Relaxed structures from a DFT study of the reaction SiH3(NiPr2) → SiH3* + NiPr2* (dissociative adsorption) on bare Mo(110)

They can include metastable forms and reference structures, such as a clean host or a free molecule. Learned potentials proposed many of the starting structures, and made any amorphous part.

A slab (C6H17Mo64NSi), relaxed in r2SCAN+rVV10 with the first 32 atoms held:
89
Lattice="10.8912 0 0 -3.6304 10.2683 0 0 0 25" pbc="T T F"
Mo 0.908 1.284 6
Mo 3.63 1.284 6
Mo 6.353 1.284 6
Mo 9.076 1.284 6
Mo 0 3.851 6
Mo 2.723 3.851 6
Mo 5.446 3.851 6
Mo 8.168 3.851 6
Mo -0.908 6.418 6
Mo 1.815 6.418 6
Mo 4.538 6.418 6
Mo 7.261 6.418 6
Mo -1.815 8.985 6
Mo 0.908 8.985 6
Mo 3.63 8.985 6
Mo 6.353 8.985 6
Mo 0 0 8.223
Mo 2.723 0 8.223
Mo 5.446 0 8.223
Mo 8.168 0 8.223
Mo -0.908 2.567 8.223
Mo 1.815 2.567 8.223
Mo 4.538 2.567 8.223
Mo 7.261 2.567 8.223
Mo -1.815 5.134 8.223
Mo 0.908 5.134 8.223
Mo 3.63 5.134 8.223
Mo 6.353 5.134 8.223
Mo -2.723 7.701 8.223
Mo 0 7.701 8.223
Mo 2.723 7.701 8.223
Mo 5.446 7.701 8.223
Mo 0.891 1.269 10.431
Mo 2.736 3.842 10.432
Mo 8.169 3.848 10.448
Mo 4.545 6.438 10.431
Mo 3.623 1.289 10.467
Mo 6.341 1.293 10.46
Mo 9.07 1.288 10.452
Mo 0.004 3.85 10.458
Mo 5.441 3.852 10.468
Mo -0.909 6.418 10.457
Mo 1.818 6.413 10.46
Mo 7.264 6.415 10.464
Mo -1.81 8.983 10.466
Mo 0.913 8.986 10.451
Mo 3.629 8.985 10.45
Mo 6.355 8.984 10.462
Mo 10.887 0 12.581
Mo 1.784 2.578 12.633
Mo 7.286 2.559 12.621
Mo 9.973 2.582 12.584
Mo -1.805 5.145 12.596
Mo 3.619 5.15 12.638
Mo 6.371 5.149 12.563
Mo 0.878 5.159 12.599
Mo -2.724 7.703 12.598
Mo -0.003 7.691 12.6
Mo 2.708 7.706 12.59
Mo 5.443 7.704 12.583
Mo -0.911 10.248 12.57
Mo 1.832 10.236 12.593
Mo 4.547 10.256 12.573
Mo 4.587 2.518 12.678
H 1.831 2.403 14.441
H 3.848 5.134 14.437
Si 2.934 3.695 14.601
H 6.93 2.07 14.73
H 3.275 0.877 14.918
H 5.728 0.231 15.032
N 4.361 2.616 15.079
H 5.526 4.299 15.172
C 6.862 2.729 15.621
H 7.629 3.502 15.565
C 3.932 1.307 15.69
C 5.479 3.366 15.747
C 5.053 0.303 15.9
H 2.301 4.181 15.863
H 0.987 9.583 16.056
H 7.113 2.067 16.452
H 5.672 0.542 16.766
H 2.259 2.124 16.837
C 3.073 1.408 16.951
H 2.627 0.427 17.134
C 5.219 3.759 17.199
H 4.228 4.193 17.332
H 5.959 4.507 17.494
H 3.65 1.68 17.834
H 5.326 2.91 17.876

A slab (C6H17Mo64NSi), relaxed in r2SCAN+rVV10 with the first 32 atoms held:
89
Lattice="10.8912 0 0 -3.6304 10.2683 0 0 0 25" pbc="T T F"
Mo 0.908 1.284 6
Mo 3.63 1.284 6
Mo 6.353 1.284 6
Mo 9.076 1.284 6
Mo 0 3.851 6
Mo 2.723 3.851 6
Mo 5.446 3.851 6
Mo 8.168 3.851 6
Mo -0.908 6.418 6
Mo 1.815 6.418 6
Mo 4.538 6.418 6
Mo 7.261 6.418 6
Mo -1.815 8.985 6
Mo 0.908 8.985 6
Mo 3.63 8.985 6
Mo 6.353 8.985 6
Mo 0 0 8.223
Mo 2.723 0 8.223
Mo 5.446 0 8.223
Mo 8.168 0 8.223
Mo -0.908 2.567 8.223
Mo 1.815 2.567 8.223
Mo 4.538 2.567 8.223
Mo 7.261 2.567 8.223
Mo -1.815 5.134 8.223
Mo 0.908 5.134 8.223
Mo 3.63 5.134 8.223
Mo 6.353 5.134 8.223
Mo -2.723 7.701 8.223
Mo 0 7.701 8.223
Mo 2.723 7.701 8.223
Mo 5.446 7.701 8.223
Mo 0.001 3.848 10.447
Mo 8.166 3.872 10.439
Mo 1.815 6.418 10.449
Mo 7.271 6.443 10.431
Mo 0.908 1.284 10.458
Mo 3.62 1.277 10.452
Mo 6.34 1.279 10.452
Mo 9.069 1.286 10.454
Mo 2.733 3.843 10.465
Mo 5.454 3.831 10.456
Mo -0.905 6.416 10.458
Mo 4.541 6.414 10.461
Mo -1.813 8.985 10.467
Mo 0.909 8.985 10.46
Mo 3.636 8.981 10.451
Mo 6.346 8.988 10.459
Mo 7.3 2.505 12.645
Mo -0.896 2.562 12.583
Mo 1.794 2.577 12.585
Mo -1.81 5.128 12.586
Mo 0.892 5.146 12.585
Mo 6.338 5.137 12.633
Mo 3.587 5.152 12.584
Mo -0.001 7.688 12.59
Mo 2.718 7.702 12.593
Mo 5.426 7.718 12.602
Mo 8.167 7.69 12.581
Mo 4.56 10.242 12.61
Mo -0.905 10.266 12.595
Mo 1.827 10.26 12.563
Mo 7.254 10.262 12.588
Mo 4.51 2.558 12.677
H 5.673 5.265 14.335
H 7.295 2.232 14.458
Si 6.318 3.642 14.653
H 3.599 4.599 14.831
H 3.053 0.705 14.91
H 1.97 2.627 15.083
N 4.698 2.859 15.073
H 5.632 1.034 15.172
C 3.712 3.842 15.637
C 3.659 0.614 15.823
C 4.876 1.539 15.789
C 2.315 3.299 15.881
H 6.98 3.985 15.943
H 1.615 4.136 15.926
H 0.374 9.85 15.896
H 3 0.809 16.669
H 5.148 5.112 16.692
H 2.246 2.75 16.821
C 4.181 4.638 16.855
H 3.452 5.429 17.046
C 5.458 1.641 17.2
H 6.321 2.303 17.246
H 5.777 0.645 17.514
H 4.247 4.02 17.749
H 4.711 1.984 17.918

A slab (C6H17Mo64NSi), relaxed in r2SCAN+rVV10 with the first 32 atoms held:
89
Lattice="10.8912 0 0 -3.6304 10.2683 0 0 0 25" pbc="T T F"
Mo 0.908 1.284 6
Mo 3.63 1.284 6
Mo 6.353 1.284 6
Mo 9.076 1.284 6
Mo 0 3.851 6
Mo 2.723 3.851 6
Mo 5.446 3.851 6
Mo 8.168 3.851 6
Mo -0.908 6.418 6
Mo 1.815 6.418 6
Mo 4.538 6.418 6
Mo 7.261 6.418 6
Mo -1.815 8.985 6
Mo 0.908 8.985 6
Mo 3.63 8.985 6
Mo 6.353 8.985 6
Mo 0 0 8.223
Mo 2.723 0 8.223
Mo 5.446 0 8.223
Mo 8.168 0 8.223
Mo -0.908 2.567 8.223
Mo 1.815 2.567 8.223
Mo 4.538 2.567 8.223
Mo 7.261 2.567 8.223
Mo -1.815 5.134 8.223
Mo 0.908 5.134 8.223
Mo 3.63 5.134 8.223
Mo 6.353 5.134 8.223
Mo -2.723 7.701 8.223
Mo 0 7.701 8.223
Mo 2.723 7.701 8.223
Mo 5.446 7.701 8.223
Mo 0.89 1.27 10.43
Mo 2.737 3.843 10.432
Mo 4.544 6.438 10.429
Mo 3.629 8.985 10.449
Mo 3.624 1.29 10.467
Mo 6.342 1.293 10.458
Mo 9.066 1.29 10.454
Mo 8.171 3.846 10.45
Mo 0.004 3.85 10.456
Mo 5.443 3.851 10.47
Mo -0.909 6.416 10.457
Mo 1.82 6.413 10.461
Mo 7.264 6.418 10.463
Mo -1.81 8.984 10.465
Mo 0.912 8.984 10.45
Mo 6.353 8.985 10.462
Mo 10.887 0 12.58
Mo 1.778 2.578 12.629
Mo 7.292 2.564 12.641
Mo 9.973 2.583 12.586
Mo -1.8 5.145 12.593
Mo 3.621 5.142 12.646
Mo 0.88 5.16 12.601
Mo 6.371 5.16 12.554
Mo -2.722 7.706 12.597
Mo -0.002 7.691 12.598
Mo 2.712 7.704 12.59
Mo 5.44 7.706 12.584
Mo -0.909 10.249 12.567
Mo 1.837 10.233 12.591
Mo 4.548 10.26 12.575
Mo 4.591 2.517 12.674
H 1.812 2.401 14.438
H 3.865 5.104 14.44
H 7.239 3.338 14.634
Si 2.932 3.674 14.602
H 3.286 0.828 14.815
H 5.686 0.136 14.987
N 4.344 2.572 15.077
H 6.943 1.732 15.426
H 5.377 4.32 15.442
C 6.842 2.806 15.535
C 3.902 1.24 15.631
C 5.423 3.295 15.83
C 5.019 0.238 15.86
H 2.328 4.16 15.879
H 0.951 9.524 16.044
H 7.534 3.133 16.315
H 5.651 0.496 16.712
C 2.972 1.277 16.848
H 2.2 2.04 16.754
H 2.47 0.309 16.911
C 5.188 3.4 17.337
H 4.169 3.715 17.561
H 5.87 4.15 17.741
H 3.503 1.437 17.785
H 5.389 2.461 17.854

A slab (C6H17Mo64NSi), relaxed in r2SCAN+rVV10 with the first 32 atoms held:
89
Lattice="10.8912 0 0 -3.6304 10.2683 0 0 0 25" pbc="T T F"
Mo 0.908 1.284 6
Mo 3.63 1.284 6
Mo 6.353 1.284 6
Mo 9.076 1.284 6
Mo 0 3.851 6
Mo 2.723 3.851 6
Mo 5.446 3.851 6
Mo 8.168 3.851 6
Mo -0.908 6.418 6
Mo 1.815 6.418 6
Mo 4.538 6.418 6
Mo 7.261 6.418 6
Mo -1.815 8.985 6
Mo 0.908 8.985 6
Mo 3.63 8.985 6
Mo 6.353 8.985 6
Mo 0 0 8.223
Mo 2.723 0 8.223
Mo 5.446 0 8.223
Mo 8.168 0 8.223
Mo -0.908 2.567 8.223
Mo 1.815 2.567 8.223
Mo 4.538 2.567 8.223
Mo 7.261 2.567 8.223
Mo -1.815 5.134 8.223
Mo 0.908 5.134 8.223
Mo 3.63 5.134 8.223
Mo 6.353 5.134 8.223
Mo -2.723 7.701 8.223
Mo 0 7.701 8.223
Mo 2.723 7.701 8.223
Mo 5.446 7.701 8.223
Mo 3.613 1.271 10.435
Mo 9.06 1.286 10.45
Mo 5.439 3.862 10.439
Mo -0.905 6.414 10.44
Mo 7.29 6.438 10.419
Mo -1.808 8.992 10.45
Mo 0.89 1.297 10.47
Mo 6.344 1.297 10.463
Mo 0.008 3.841 10.464
Mo 2.741 3.839 10.451
Mo 8.177 3.838 10.464
Mo 1.826 6.417 10.457
Mo 4.556 6.43 10.461
Mo 0.912 8.981 10.452
Mo 3.624 8.989 10.458
Mo 6.346 8.979 10.457
Mo 8.142 0.029 12.59
Mo 4.512 2.537 12.622
Mo 7.308 2.559 12.62
Mo 6.388 5.141 12.589
Mo 9.062 5.145 12.597
Mo 0.891 5.166 12.569
Mo -0.008 7.707 12.579
Mo 2.717 7.736 12.612
Mo 5.43 7.693 12.589
Mo 8.17 7.675 12.571
Mo -0.894 10.247 12.571
Mo 1.834 10.247 12.599
Mo 7.249 10.231 12.551
Mo 1.77 2.516 12.667
Mo -0.89 2.609 12.693
Mo 3.58 5.193 12.666
H 0.03 0.507 14.543
N 0.446 2.556 14.474
H 4.461 2.6 14.463
Si 5.089 4.174 14.473
H 3.611 5.067 14.502
H 0.894 4.593 14.593
H 2.511 0.898 15.078
H 9.274 4.236 15.056
C 0.374 1.292 15.265
C 0.511 3.805 15.291
C 1.699 0.757 15.806
C -0.822 4.342 15.81
H 9.216 1.58 15.913
H 2.519 3.435 16.034
H 5.222 4.182 15.958
H -0.719 5.403 16.048
H -2.029 9.956 16.006
C 10.169 1.243 16.324
C 1.563 3.812 16.396
H 10.05 0.209 16.655
H 2.005 1.25 16.729
H -1.161 3.823 16.706
H 1.71 4.84 16.732
H -0.474 1.843 17.2
H 1.249 3.223 17.258

A slab (C6H17Mo64NSi), relaxed in r2SCAN+rVV10 with the first 32 atoms held:
89
Lattice="10.8912 0 0 -3.6304 10.2683 0 0 0 25" pbc="T T F"
Mo 0.908 1.284 6
Mo 3.63 1.284 6
Mo 6.353 1.284 6
Mo 9.076 1.284 6
Mo 0 3.851 6
Mo 2.723 3.851 6
Mo 5.446 3.851 6
Mo 8.168 3.851 6
Mo -0.908 6.418 6
Mo 1.815 6.418 6
Mo 4.538 6.418 6
Mo 7.261 6.418 6
Mo -1.815 8.985 6
Mo 0.908 8.985 6
Mo 3.63 8.985 6
Mo 6.353 8.985 6
Mo 0 0 8.223
Mo 2.723 0 8.223
Mo 5.446 0 8.223
Mo 8.168 0 8.223
Mo -0.908 2.567 8.223
Mo 1.815 2.567 8.223
Mo 4.538 2.567 8.223
Mo 7.261 2.567 8.223
Mo -1.815 5.134 8.223
Mo 0.908 5.134 8.223
Mo 3.63 5.134 8.223
Mo 6.353 5.134 8.223
Mo -2.723 7.701 8.223
Mo 0 7.701 8.223
Mo 2.723 7.701 8.223
Mo 5.446 7.701 8.223
Mo 3.606 1.275 10.439
Mo 9.06 1.285 10.448
Mo 5.437 3.86 10.432
Mo -0.894 6.406 10.447
Mo 7.291 6.439 10.411
Mo -1.81 8.993 10.447
Mo 0.885 1.303 10.477
Mo 6.345 1.296 10.463
Mo 0.015 3.842 10.469
Mo 2.733 3.843 10.46
Mo 8.183 3.837 10.463
Mo 1.832 6.417 10.457
Mo 4.556 6.431 10.457
Mo 0.91 8.981 10.451
Mo 3.623 8.988 10.456
Mo 6.346 8.977 10.451
Mo 8.139 0.024 12.591
Mo 4.503 2.539 12.62
Mo 7.3 2.555 12.611
Mo 6.394 5.143 12.573
Mo 9.062 5.134 12.576
Mo 0.919 5.156 12.623
Mo -0.008 7.718 12.57
Mo 2.723 7.742 12.601
Mo 5.438 7.697 12.583
Mo 8.175 7.676 12.566
Mo -0.891 10.245 12.561
Mo 1.832 10.247 12.6
Mo 7.248 10.234 12.55
Mo 1.747 2.534 12.696
Mo -0.905 2.568 12.711
Mo 3.61 5.204 12.663
H 0.485 0.294 14.482
N 0.302 2.42 14.535
H 4.43 2.613 14.459
Si 5.139 4.15 14.465
H 3.732 5.118 14.504
H 0.204 5.44 14.602
H 1.829 4.626 14.915
H 9.058 4.365 15.036
C 0.433 1.113 15.247
H 2.605 1.14 15.256
C 0.811 4.783 15.283
H 9.213 0.796 15.642
C 0.086 3.486 15.576
C 9.51 3.805 15.869
H 5.298 4.152 15.948
C 1.779 0.957 15.953
H 8.895 2.921 16.018
C 10.17 0.718 16.162
H 0.889 5.409 16.176
H -1.753 10.211 16.345
H 0.524 3.103 16.504
H 6.675 9.945 16.461
H 1.887 1.651 16.789
H -1.454 4.439 16.757
H 10.139 1.324 17.069

A slab (C6H17Mo64NSi), relaxed in r2SCAN+rVV10 with the first 32 atoms held:
89
Lattice="10.8912 0 0 -3.6304 10.2683 0 0 0 25" pbc="T T F"
Mo 0.908 1.284 6
Mo 3.63 1.284 6
Mo 6.353 1.284 6
Mo 9.076 1.284 6
Mo 0 3.851 6
Mo 2.723 3.851 6
Mo 5.446 3.851 6
Mo 8.168 3.851 6
Mo -0.908 6.418 6
Mo 1.815 6.418 6
Mo 4.538 6.418 6
Mo 7.261 6.418 6
Mo -1.815 8.985 6
Mo 0.908 8.985 6
Mo 3.63 8.985 6
Mo 6.353 8.985 6
Mo 0 0 8.223
Mo 2.723 0 8.223
Mo 5.446 0 8.223
Mo 8.168 0 8.223
Mo -0.908 2.567 8.223
Mo 1.815 2.567 8.223
Mo 4.538 2.567 8.223
Mo 7.261 2.567 8.223
Mo -1.815 5.134 8.223
Mo 0.908 5.134 8.223
Mo 3.63 5.134 8.223
Mo 6.353 5.134 8.223
Mo -2.723 7.701 8.223
Mo 0 7.701 8.223
Mo 2.723 7.701 8.223
Mo 5.446 7.701 8.223
Mo 3.606 1.275 10.439
Mo 9.06 1.285 10.448
Mo 5.437 3.861 10.432
Mo -0.894 6.406 10.447
Mo 7.29 6.439 10.411
Mo -1.809 8.992 10.448
Mo 0.885 1.302 10.476
Mo 6.345 1.296 10.463
Mo 0.014 3.841 10.468
Mo 2.732 3.843 10.46
Mo 8.183 3.836 10.462
Mo 1.832 6.416 10.456
Mo 4.556 6.431 10.458
Mo 0.91 8.981 10.45
Mo 3.623 8.988 10.456
Mo 6.346 8.977 10.452
Mo 7.248 10.234 12.549
Mo 8.138 0.024 12.591
Mo 4.502 2.541 12.62
Mo 7.301 2.554 12.611
Mo 6.395 5.142 12.573
Mo 9.063 5.133 12.574
Mo 0.918 5.16 12.624
Mo -0.005 7.718 12.568
Mo 2.724 7.743 12.603
Mo 5.437 7.697 12.584
Mo 8.173 7.676 12.566
Mo -0.892 10.246 12.561
Mo 1.832 10.247 12.6
Mo 1.746 2.533 12.693
Mo -0.906 2.569 12.711
Mo 3.611 5.204 12.662
H 0.473 0.299 14.489
N 0.302 2.426 14.533
H 4.436 2.612 14.459
Si 5.139 4.152 14.465
H 3.735 5.128 14.502
H 0.19 5.449 14.595
H 1.823 4.633 14.878
H 9.062 4.386 15.047
H 2.604 1.113 15.24
C 0.432 1.121 15.25
C 0.81 4.793 15.265
C 0.09 3.496 15.571
H 9.212 0.815 15.658
C 1.782 0.964 15.949
C 9.516 3.815 15.872
H 5.289 4.153 15.949
H 8.9 2.931 16.013
C 10.172 0.736 16.173
H 0.909 5.422 16.153
H -1.763 10.23 16.373
H 0.536 3.119 16.498
H 6.674 9.963 16.476
H 1.909 1.684 16.761
H -1.444 4.439 16.768
H 10.148 1.346 17.078
